Relaxed crystal structures

TiTa3C2N2 (R-3m), relaxed in r2SCAN:
{"group": "R-3m", "cell": {"a": 3.111, "c": 30.389}, "sites": [["Ta", "3a", 0, 0, 0], ["Ta", "6c", 0, 0, 0.249], ["Ti", "3b", 0, 0, 0.5], ["N", "6c", 0, 0, 0.1274], ["C", "6c", 0, 0, 0.3763]]}

TiTaW2C4 (R-3m), relaxed in r2SCAN:
{"group": "R-3m", "cell": {"a": 3.095, "c": 30.293}, "sites": [["Ta", "3a", 0, 0, 0], ["W", "6c", 0, 0, 0.2492], ["Ti", "3b", 0, 0, 0.5], ["C", "6c", 0, 0, 0.1255], ["C", "6c", 0, 0, 0.376]]}

TiTaNb2C2N2 (R-3m), relaxed in r2SCAN:
{"group": "R-3m", "cell": {"a": 3.112, "c": 30.514}, "sites": [["Ta", "3a", 0, 0, 0], ["Nb", "6c", 0, 0, 0.2489], ["Ti", "3b", 0, 0, 0.5], ["N", "6c", 0, 0, 0.1287], ["C", "6c", 0, 0, 0.3754]]}

TiNb2MoC4 (R-3m), relaxed in r2SCAN:
{"group": "R-3m", "cell": {"a": 3.123, "c": 30.543}, "sites": [["Mo", "3a", 0, 0, 0], ["Nb", "6c", 0, 0, 0.2497], ["Ti", "3b", 0, 0, 0.5], ["C", "6c", 0, 0, 0.1258], ["C", "6c", 0, 0, 0.3744]]}

TiTaNb2C2N2 (R-3m), relaxed in r2SCAN:
{"group": "R-3m", "cell": {"a": 3.096, "c": 31.428}, "sites": [["Ta", "3a", 0, 0, 0], ["Nb", "6c", 0, 0, 0.4149], ["Ti", "3b", 0, 0, 0.5], ["N", "6c", 0, 0, 0.1274], ["C", "6c", 0, 0, 0.2921]]}

TiTaNb2C2N2 (R-3m), relaxed in r2SCAN:
{"group": "R-3m", "cell": {"a": 3.076, "c": 31.868}, "sites": [["Ta", "3a", 0, 0, 0], ["Nb", "6c", 0, 0, 0.0882], ["Ti", "3b", 0, 0, 0.5], ["N", "6c", 0, 0, 0.2035], ["C", "6c", 0, 0, 0.3771]]}

Ti2Ta2C3O (R-3m), relaxed in r2SCAN:
{"group": "R-3m", "cell": {"a": 3.097, "c": 30.631}, "sites": [["C", "3a", 0, 0, 0], ["C", "6c", 0, 0, 0.2475], ["O", "3b", 0, 0, 0.5], ["Ti", "6c", 0, 0, 0.1223], ["Ta", "6c", 0, 0, 0.3769]]}

TiTa3C2N2 (R-3m), relaxed in PBEsol:
{"group": "R-3m", "cell": {"a": 3.095, "c": 30.209}, "sites": [["Ta", "3a", 0, 0, 0], ["Ta", "6c", 0, 0, 0.2487], ["Ti", "3b", 0, 0, 0.5], ["N", "6c", 0, 0, 0.1276], ["C", "6c", 0, 0, 0.3763]]}
